Relaxed structures: amorphous As27Ge14Te59

A learned potential made each cell by melting and quenching, and set its density. DFT then relaxed only the atoms.

A cell of the glass (As22Ge11Te48), relaxed in r2SCAN-D3:
81
Lattice="13.9453 0 0 0 13.9453 0 0 0 13.9453" pbc="T T T"
Ge 10.704 0.868 0.141
Te 5.877 7.635 0.718
Te 9.237 11.557 1.102
Te 2.346 0.092 1.18
As 8.49 7.381 1.293
Te 2.362 7.129 1.39
Te 5.189 13.809 1.37
Te 12.79 13.897 1.522
As 8.317 4.976 1.855
Te 5.327 11.056 1.903
Te 8.883 0.22 1.97
As 2.296 3.451 1.985
Te 12.112 8.363 1.992
As 13.922 4.21 2.346
Ge 5.885 4.434 2.278
Ge 0.67 8.308 2.994
Ge 12.949 2.039 3.062
As 2.772 1.513 3.447
Te 3.49 5.313 3.484
Te 1.173 10.815 3.579
Te 6.45 2.383 3.821
Te 8.345 7.907 3.863
Te 10.618 2.664 4.011
Ge 3.792 10.851 4.037
As 11.354 5.221 4.349
Te 10.152 10.106 4.315
Te 0.587 0.975 4.822
As 13.721 4.657 4.819
Te 4.253 8.479 5.093
Te 7.403 4.553 5.248
Te 0.602 7.081 5.287
Te 7.648 13.301 5.4
Te 11.508 13.194 5.568
Te 3.609 12.904 5.674
Te 3.129 3.347 6.013
Te 5.051 5.392 6.77
Te 10.837 5.707 6.871
As 5.907 9.272 6.944
Te 9.405 10.196 6.953
Ge 5.75 13.552 7.12
As 9.515 13.6 7.22
As 9.536 2.203 7.416
Te 7.376 7.191 7.408
Te 5.697 2.265 7.918
As 12.874 4.515 7.971
Te 12.647 12.321 8.011
As 11.701 9.753 8.104
Te 2.381 10.129 8.275
Te 2.224 0.309 8.67
Te 11.857 2.148 8.665
Ge 4.488 8.677 8.893
Te 3.464 6.299 9.178
Te 6.549 12.13 9.216
As 8.009 2.105 9.442
Te 8.382 4.695 9.689
Ge 4.152 1.431 9.984
As 0.013 7.849 9.963
Ge 2.22 11.972 10.042
Te 12.407 5.719 10.254
Te 10.379 9.538 10.369
As 0.439 2.339 10.679
As 13.809 11.892 10.659
Te 5.986 9.039 11.018
Ge 5.491 13.59 11.098
Te 2.85 3.155 11.443
Te 2.102 7.602 11.507
Ge 12.51 8.824 11.732
Te 9.796 13.779 11.764
Te 13.756 0.19 12.002
As 7.995 5.871 12.034
As 5.632 6.685 12.163
Te 3.646 12.141 12.182
As 8.184 11.912 12.662
As 13.373 10.794 12.884
As 7.066 0.144 12.992
Te 13.862 3.358 13.171
Te 11.068 3.351 13.305
As 7.933 3.918 13.54
Te 12.178 6.997 13.579
Te 1.63 9.718 13.651
Te 5.34 3.374 13.837

A cell of the glass (As22Ge11Te47), relaxed in r2SCAN-D3:
80
Lattice="13.8797 0 0 0 13.8797 0 0 0 13.8797" pbc="T T T"
Ge 2.593 0.01 0.106
Te 10.914 11.071 0.457
As 11.217 0.381 0.789
Ge 4.379 7.421 0.885
As 11.611 2.88 1.226
As 8.752 0.386 1.321
Te 6.208 5.643 1.644
Te 5.752 12.022 1.678
Ge 7.82 10.411 1.919
As 4.194 4.002 2.147
Te 9.122 2.873 2.29
Te 13.551 9.255 2.31
Te 11.396 7.543 2.496
Te 2.595 13.047 2.555
Te 3.419 9.046 2.696
As 9.857 11.508 2.812
Te 5.781 2.066 3.094
Te 1.171 3.051 3.13
Te 0.259 0.481 3.265
As 1.395 7.47 3.263
Te 7.564 8.473 3.638
Ge 10.062 9.247 3.919
Te 3.673 5.36 4.362
Te 11.314 1.779 4.979
Te 6.835 13.048 4.973
As 6.985 5.111 5.125
Te 9.551 5.266 5.124
As 2.329 3.334 5.491
As 6.013 2.83 5.591
Ge 1.134 8.192 5.646
Te 11.254 13.064 5.897
As 7.996 1.336 5.964
Te 5.261 9.778 6.015
Te 1.377 10.754 5.965
Te 12.613 7.267 6.19
As 0.361 4.654 6.26
Te 10.941 9.501 6.429
Ge 13.255 2.409 6.698
Te 7.422 11.106 7.067
Te 1.262 0.713 7.198
Te 2.829 7.064 7.392
Te 6.392 5.981 7.671
As 8.852 7.266 7.653
As 3.331 10.479 7.749
Te 3.94 12.987 7.955
As 9.789 3.637 8.061
Te 7.519 0.597 8.481
As 1.372 5.154 8.458
Ge 10.974 13.53 8.612
Te 11.941 2.379 8.974
Te 4.336 2.717 9.011
Te 13.384 12.374 9.201
Te 10.043 5.819 9.5
As 13.557 6.663 9.515
Te 7.844 9.042 9.451
Ge 6.434 4.142 9.612
As 12.211 10.047 9.708
As 8.383 2.62 9.846
Te 1.372 8.579 10.192
Te 9.813 11.012 10.151
Ge 4.178 13.529 10.604
Te 1.162 1.364 10.719
Te 6.512 12.173 11.135
Ge 3.201 2.929 11.383
As 3.358 5.426 11.495
Te 13.642 5.048 11.602
Te 5.955 5.17 12.009
Te 13.328 9.384 12.024
Te 10.658 0.499 12.088
Te 2.718 11.769 12.369
Te 5.617 8.676 12.788
As 8.196 1.188 12.858
As 10.803 3.687 12.906
Te 11.649 6.227 13.111
Ge 5.2 11.228 13.126
Te 4.579 1.637 13.31
Te 0.379 1.261 13.464
Te 8.625 9.555 13.469
As 8.443 3.589 13.636
Te 2.31 6.114 13.814

A cell of the glass (As22Ge12Te48), relaxed in r2SCAN-D3:
82
Lattice="13.991 0 0 0 13.991 0 0 0 13.991" pbc="T T T"
Te 3.87 4.105 0.099
As 4.753 6.48 0.757
Te 10.713 3.433 0.868
Te 12.341 7.112 0.914
As 9.284 9.297 1.341
Te 6.69 9.769 1.34
Te 5.068 0.301 1.393
Te 10.283 13.223 1.386
Te 2.031 9.205 1.596
As 13.121 3.817 1.815
As 2.507 6.656 1.913
As 4.042 11.843 1.867
Te 7.07 3.328 2.525
Te 1.601 12.662 2.559
Te 13.43 1.375 2.74
Te 9.318 7.196 2.935
Ge 9.891 11.136 2.902
Ge 9.572 2.899 3.14
As 7.537 0.005 3.515
Te 13.413 7.408 3.511
Ge 12.645 4.967 3.952
Te 3.944 7.329 4.035
As 9.906 0.6 4.054
Te 12.235 11.117 4.114
As 3.876 3.625 4.42
As 1.822 10.765 4.42
Te 4.494 11.155 4.378
Te 7.831 11.571 4.475
As 6.302 3.404 5.049
Te 10.278 4.587 5.008
Ge 0.348 1.758 5.158
As 9.082 8.56 5.174
Te 3.025 1.305 5.456
Te 0.424 4.275 5.671
Te 6.582 0.842 5.845
Te 7.011 7.07 5.883
Te 3.829 5.48 6.298
As 11.107 7.751 6.322
Ge 11.795 10.108 6.516
Te 9.5 1.168 6.627
Te 1.313 12.065 6.603
Te 12.503 0.422 6.685
Te 0.868 7.975 6.842
As 13.895 10.165 7.827
Te 10.07 11.475 7.916
Te 4.857 11.602 8.04
Te 4.69 3.152 8.185
Te 6.267 8.027 8.345
Ge 10.128 7.787 8.566
Te 12.289 2.409 8.757
Te 9.387 5.321 9.018
Te 13.563 6.249 9.134
Ge 8.398 9.671 9.108
Te 2.597 0.673 9.49
As 7.032 11.912 9.531
Te 3.1 10.273 9.67
Te 7.671 1.693 9.767
Te 4.883 5.065 10.123
Ge 0.088 1.125 10.228
Te 12.158 8.334 10.18
Ge 7.439 6.323 10.51
Ge 1.933 12.449 10.632
As 13.453 12.722 10.555
Te 12.141 4.353 11.135
As 9.714 1.34 11.427
Te 9.928 12.69 11.551
Te 8.74 8.706 11.699
As 6.048 1.302 11.8
Te 5.834 11.82 11.823
Te 0.172 2.768 12.266
Ge 5.709 3.705 12.296
Te 4.385 7.814 12.451
Ge 6.423 9.408 12.773
Te 7.825 5.054 12.936
As 13.611 12.888 13.035
Te 0.396 6.802 13.088
As 1.14 9.329 13.078
As 2.074 12.353 13.095
As 8.033 1.272 13.324
Te 12.793 10.438 13.578
As 8.25 12.778 13.59
Te 2.713 0.772 13.906

A cell of the glass (As22Ge11Te48), relaxed in r2SCAN-D3:
81
Lattice="13.9453 0 0 0 13.9453 0 0 0 13.9453" pbc="T T T"
As 11.014 9.751 0.053
Te 3.592 10.721 0.597
Ge 5.74 12.193 0.583
Te 9.043 1.551 1.235
As 10.471 11.817 1.241
Te 9.006 5.542 1.296
Te 2.672 0.627 1.671
As 1.598 2.994 1.745
Te 6.326 5.713 1.843
Te 6.375 1.865 1.991
Te 3.101 6.349 2.03
Ge 0.08 9.085 2.209
Te 11.483 8.336 2.297
As 8.544 10.838 2.49
Te 11.983 4.316 2.553
Te 0.363 11.607 2.752
Ge 6.146 13.312 2.82
Te 13.437 1.965 2.888
As 9.512 3.518 2.922
Te 3.27 4.021 3.552
As 6.593 7.63 3.664
Te 1.132 7.361 3.845
As 10.157 9.823 4.108
Te 8.412 12.846 4.167
As 11.267 11.951 4.65
Ge 4.404 13.133 4.653
Te 3.547 10.538 4.799
Te 8.541 6.423 4.98
Te 2.694 1.14 5.277
Ge 0.88 10.974 5.263
Te 4.876 6.857 5.514
Te 10.991 1.711 5.778
Te 13.483 8.878 6.101
As 13.693 3.44 6.407
Te 8.509 2.75 6.513
Te 11.97 5.49 6.475
Te 7.019 9.993 6.682
Te 2.168 4.533 6.825
As 10.323 11.487 6.822
As 5.527 13.056 6.875
As 6.869 6 6.987
Te 0.365 12.694 7.152
As 4.576 10.764 7.302
Ge 3.885 0.804 7.649
Ge 10.31 13.829 7.578
Te 9.971 7.902 7.716
Ge 12.511 10.816 7.767
As 8.092 0.836 8.274
As 7.385 8.035 8.378
Te 5.202 2.806 8.749
Te 2.103 8.391 8.662
As 13.478 3.197 8.906
As 11.423 4.658 8.902
As 1.417 4.854 9.312
Te 2.09 0.62 9.561
Te 4.454 7.003 9.627
Te 11.572 0.215 9.83
Ge 2.96 3.093 10.098
As 12.527 6.487 10.139
As 10.695 8.176 10.238
Te 12.357 10.217 10.307
Te 2.699 10.582 10.306
Te 9.268 1.662 10.489
Te 5.188 12.766 10.641
As 6.876 10.735 10.666
Ge 4.855 9.254 10.969
Te 6.871 6.397 11.572
Te 6.328 3.841 12.351
Te 3.582 3.887 12.548
Te 11.922 5.416 12.478
Te 0.456 2.422 12.611
Te 5.806 0.316 12.897
Te 9.486 12.569 12.876
As 1.989 0.284 13.012
Te 13.782 12.694 12.984
Te 12.037 0.94 13.07
Ge 7.416 10.925 13.078
Te 5 8.46 13.467
Te 0.43 5.934 13.685
Te 0.745 8.679 13.661
Te 8.599 8.704 13.765

A cell of the glass (As22Ge11Te48), relaxed in r2SCAN-D3:
81
Lattice="13.9453 0 0 0 13.9453 0 0 0 13.9453" pbc="T T T"
Te 8.609 8.736 0.209
Te 7.076 1.828 0.397
As 10.297 0.23 0.489
As 4.24 4.694 0.476
As 8.238 11.274 0.647
Te 3.1 12.574 0.606
Te 2.896 1.38 0.817
Te 2.344 8.065 1.677
As 10.309 12.02 1.765
Te 5.149 1.606 2.35
Te 8.791 5.242 2.416
Te 13 8.762 2.379
Te 13.222 2.091 2.477
As 4.464 5.868 2.646
Ge 8.812 7.889 2.657
Te 6.639 11.625 2.752
Te 13.382 4.7 3.292
Te 0.902 12.003 3.265
As 10.722 9.062 3.677
Ge 8.828 12.668 3.696
Ge 6.486 4.589 3.766
Te 8.555 1.357 3.881
Te 2.795 4.385 4.031
Ge 10.908 5.1 4.247
Te 6.813 8.63 4.191
As 2.427 13.835 4.37
As 10.806 1.441 5.344
Te 13.21 11.386 5.465
As 4.697 1.827 5.641
Te 10.919 7.346 5.62
Te 0.786 1.447 5.689
Ge 6.959 2.878 5.659
Te 6.758 6.315 5.753
Te 3.955 9.977 5.866
As 3.022 6.042 6.103
Te 0.485 6.821 6.117
Te 9.434 11.71 6.076
Ge 3.356 12.493 6.272
Te 10.348 3.731 6.431
Te 5.879 13.262 6.385
Ge 13.888 13.358 7.073
Ge 9.984 0.054 7.212
As 6.149 10.599 7.195
Ge 2.609 4.491 8.005
Te 4.142 2.429 8.117
Te 13.924 4.231 8.339
As 1.096 8.232 8.293
Te 12.767 9.581 8.359
Te 1.93 12.453 8.486
Te 7.905 0.755 8.662
As 8.94 8.66 8.748
Te 5.16 7.819 8.817
Te 12 13.726 8.831
Te 7.502 5.058 9.041
As 4.694 10.382 9.213
As 8.258 10.974 9.551
As 3.058 5.532 10.216
As 7.346 7.42 10.237
Te 11.099 8.293 10.242
As 0.821 6.69 10.271
Te 0.425 2.466 10.437
Te 9.517 1.92 10.836
Te 4.943 0.621 11.219
Te 6.336 10.545 11.273
Te 7.299 3.585 11.407
Te 2.194 8.795 11.409
Te 10.127 11.475 11.355
As 2.503 3.585 11.62
Te 11.206 5.42 11.695
Te 2.854 12.75 11.763
Te 0.201 10.42 12.354
Ge 8.982 13.621 12.351
As 6.547 13.514 13.003
Te 5.48 6.744 13.357
Te 12.695 13.837 13.439
Te 10.826 3.439 13.633
Te 1.742 5.154 13.702
As 13.25 2.466 13.782
As 3.839 8.778 13.779
Ge 12.024 9.459 13.809
Te 12.321 6.837 13.943

A cell of the glass (As22Ge12Te48), relaxed in r2SCAN-D3:
82
Lattice="13.991 0 0 0 13.991 0 0 0 13.991" pbc="T T T"
Te 3.653 13.043 0.043
Ge 5.079 10.831 0.061
Ge 10.411 4.665 0.417
Te 0.646 0.685 0.712
Te 4.567 5.651 0.67
As 13.367 12.359 0.732
Ge 13.46 5.917 1.298
As 3.108 3.573 1.422
Te 12.389 3.531 1.649
Te 8.289 4.958 1.881
Te 1.8 10.885 1.908
Te 13.115 9.458 2.175
Te 7.022 8.024 2.335
Te 5.056 9.838 2.602
Te 4.799 2.051 2.754
Te 9.548 1.227 3.128
Te 2.527 7.168 3.131
Te 10.721 8.026 3.084
As 13.853 7.264 3.383
Te 6.09 12.453 3.363
Te 0.609 0.659 3.462
As 8.506 11.458 3.525
As 2.485 4.566 3.645
As 9.881 4.745 4.008
Te 2.191 12.372 4.169
As 4.841 4.186 4.369
Te 12.079 11.736 4.556
As 8.566 2.89 4.903
Ge 9.026 13.389 4.878
Ge 10.695 9.581 5.23
As 8.237 9.867 5.381
Te 12.671 4.829 5.746
Te 8.771 6.366 5.72
Te 3.245 9.672 5.712
As 11.804 1.31 5.831
Te 6.889 13.989 6.218
Te 4.305 2.753 6.488
As 10.837 13.107 6.488
Te 5.059 6.844 6.56
As 0.988 0.049 6.89
As 10.057 2.713 6.904
Te 11.827 8.647 7.335
Ge 10.849 6.021 7.461
Te 4.425 11.351 7.528
As 0.623 11.611 7.484
Te 0.173 3.739 7.792
Te 2.677 7.561 7.787
Te 8.216 10.987 7.803
As 13.095 1.298 7.94
Ge 4.959 4.693 8.065
Te 8.511 1.064 8.248
Te 7.816 8.334 8.561
As 2.765 0.205 8.688
As 12.702 11.927 8.981
As 2.444 11.79 9.189
Te 7.147 4.407 9.457
Te 3.073 5.331 9.746
Te 13.868 7.768 9.994
As 9.84 7.711 10.198
Te 6.053 13.026 10.515
Te 11.923 4.173 10.568
Ge 12.859 10.095 10.644
Te 1.383 1.248 10.657
Ge 13.544 13.395 10.802
As 5.894 6.089 11.064
Ge 6.831 9.678 11.368
Te 10.402 9.962 11.464
Te 11.722 0.883 11.939
Te 4.009 2.799 11.933
Ge 13.129 6.127 11.934
As 8.227 13.025 12.127
Te 9.658 3.625 12.16
Te 8.087 7.3 12.229
Te 4.362 9.074 12.291
Te 0.471 11.453 12.42
Ge 5.195 0.53 12.497
As 5.943 4.341 12.841
Te 1.305 5.885 13.415
Te 7.457 1.021 13.651
Te 10.88 12.997 13.74
Te 7.704 10.956 13.769
Te 11.465 7.097 13.851
